Relaxed surfaces of Ti5C4Au4 (R-3m)

Miller indices refer to the conventional cell with roughly a = 3.1 Å, c = 62.5 Å. A slab's termination, or an adsorbate's site, needn't be the most stable one. Unless it was free, the lattice is the bulk crystal's, which may come from another functional.

A (0001) slab (4 Au, 4 C and 5 Ti atoms), relaxed in r2SCAN:
13
Lattice="3.0758 0 0 -1.5379 2.6637 0 0 0 33.2675" pbc="T T F"
Au 0 0 7.362
Au 0 1.776 9.663
Ti 1.538 0.888 11.78
C 0 0 12.845
Ti 0 1.776 14.207
C 1.538 0.888 15.381
Ti 0 0 16.634
C 0 1.776 17.887
Ti 1.538 0.888 19.061
C 0 0 20.423
Ti 0 1.776 21.487
Au 1.538 0.888 23.605
Au 0 0 25.906

A (0001) slab with F added as an adsorbate (16 Au, 16 C, 1 F and 20 Ti atoms), relaxed in r2SCAN with the first 28 atoms held:
53
Lattice="6.1516 0 0 -3.0758 5.3275 0 0 0 33.2675" pbc="T T F"
Au 0 0 6.112
Au 3.076 0 6.112
Au -1.538 2.664 6.112
Au 1.538 2.664 6.112
Au 0 1.776 8.413
Au 3.076 1.776 8.413
Au -1.538 4.44 8.413
Au 1.538 4.44 8.413
Ti 1.538 0.888 10.53
Ti 4.614 0.888 10.53
Ti 0 3.552 10.53
Ti 3.076 3.552 10.53
C 0 0 11.595
C 3.076 0 11.595
C -1.538 2.664 11.595
C 1.538 2.664 11.595
Ti 0 1.776 12.957
Ti 3.076 1.776 12.957
Ti -1.538 4.44 12.957
Ti 1.538 4.44 12.957
C 1.538 0.888 14.131
C 4.614 0.888 14.131
C 0 3.552 14.131
C 3.076 3.552 14.131
Ti 0 0 15.384
Ti 3.076 0 15.384
Ti -1.538 2.664 15.384
Ti 1.538 2.664 15.384
C 0 1.776 16.636
C 3.075 1.776 16.636
C -1.538 4.44 16.636
C 1.538 4.439 16.636
Ti 1.538 0.887 17.811
Ti 4.614 0.888 17.808
Ti 0 3.552 17.811
Ti 3.076 3.552 17.811
C 0 0 19.171
C 3.077 0 19.171
C -1.538 2.663 19.171
C 1.538 2.664 19.175
Ti -0.004 1.773 20.235
Ti 3.081 1.773 20.235
Ti -1.538 4.44 20.242
Ti 1.538 4.445 20.235
Au 4.614 0.888 22.33
Au 1.539 0.878 22.371
Au -0.008 3.557 22.371
Au 3.085 3.557 22.371
Au 1.539 2.664 24.613
Au 3.231 0.09 24.681
Au 5.999 0.09 24.68
Au 4.615 2.487 24.68
F -1.537 4.44 25.919

A (0001) slab with F added as an adsorbate (16 Au, 16 C, 1 F and 20 Ti atoms), relaxed in r2SCAN with the first 28 atoms held:
53
Lattice="6.1516 0 0 -3.0758 5.3275 0 0 0 33.2675" pbc="T T F"
Au 0 0 6.112
Au 3.076 0 6.112
Au -1.538 2.664 6.112
Au 1.538 2.664 6.112
Au 0 1.776 8.413
Au 3.076 1.776 8.413
Au -1.538 4.44 8.413
Au 1.538 4.44 8.413
Ti 1.538 0.888 10.53
Ti 4.614 0.888 10.53
Ti 0 3.552 10.53
Ti 3.076 3.552 10.53
C 0 0 11.595
C 3.076 0 11.595
C -1.538 2.664 11.595
C 1.538 2.664 11.595
Ti 0 1.776 12.957
Ti 3.076 1.776 12.957
Ti -1.538 4.44 12.957
Ti 1.538 4.44 12.957
C 1.538 0.888 14.131
C 4.614 0.888 14.131
C 0 3.552 14.131
C 3.076 3.552 14.131
Ti 0 0 15.384
Ti 3.076 0 15.384
Ti -1.538 2.664 15.384
Ti 1.538 2.664 15.384
C 0 1.776 16.637
C 3.076 1.776 16.637
C -1.538 4.44 16.637
C 1.538 4.44 16.636
Ti 1.538 0.888 17.812
Ti 4.614 0.888 17.811
Ti 0 3.552 17.811
Ti 3.076 3.552 17.811
C 0.001 0.001 19.173
C 3.074 0.001 19.173
C -1.538 2.664 19.171
C 1.538 2.662 19.173
Ti -0.002 1.777 20.239
Ti 3.078 1.777 20.239
Ti -1.538 4.437 20.239
Ti 1.538 4.44 20.236
Au 4.614 0.88 22.347
Au 0.007 3.556 22.347
Au 3.069 3.556 22.347
Au 1.538 0.888 22.392
Au -1.538 2.664 24.625
Au 1.538 2.827 24.694
Au 0.141 5.246 24.694
Au 2.935 5.246 24.694
F 1.538 0.888 26.003

A (0001) slab with F added as an adsorbate (16 Au, 16 C, 1 F and 20 Ti atoms), relaxed in r2SCAN with the first 28 atoms held:
53
Lattice="6.1516 0 0 -3.0758 5.3275 0 0 0 33.2675" pbc="T T F"
Au 0 0 6.112
Au 3.076 0 6.112
Au -1.538 2.664 6.112
Au 1.538 2.664 6.112
Au 0 1.776 8.413
Au 3.076 1.776 8.413
Au -1.538 4.44 8.413
Au 1.538 4.44 8.413
Ti 1.538 0.888 10.53
Ti 4.614 0.888 10.53
Ti 0 3.552 10.53
Ti 3.076 3.552 10.53
C 0 0 11.595
C 3.076 0 11.595
C -1.538 2.664 11.595
C 1.538 2.664 11.595
Ti 0 1.776 12.957
Ti 3.076 1.776 12.957
Ti -1.538 4.44 12.957
Ti 1.538 4.44 12.957
C 1.538 0.888 14.131
C 4.614 0.888 14.131
C 0 3.552 14.131
C 3.076 3.552 14.131
Ti 0 0 15.384
Ti 3.076 0 15.384
Ti -1.538 2.664 15.384
Ti 1.538 2.664 15.384
C 0 1.775 16.635
C 3.076 1.776 16.635
C -1.538 4.44 16.635
C 1.538 4.44 16.635
Ti 1.537 0.887 17.809
Ti 4.615 0.887 17.809
Ti 0 3.552 17.813
Ti 3.076 3.553 17.809
C 0 0 19.172
C 3.076 0 19.168
C -1.538 2.664 19.168
C 1.538 2.664 19.168
Ti 0 1.776 20.24
Ti 3.076 1.776 20.227
Ti -1.538 4.44 20.24
Ti 1.538 4.44 20.24
Au 1.521 0.878 22.357
Au 4.63 0.878 22.357
Au 0 3.552 22.362
Au 3.076 3.571 22.357
Au 0 0 24.644
Au 3.076 0.008 24.65
Au 1.545 2.66 24.65
Au 4.607 2.66 24.65
F 0 0 26.673
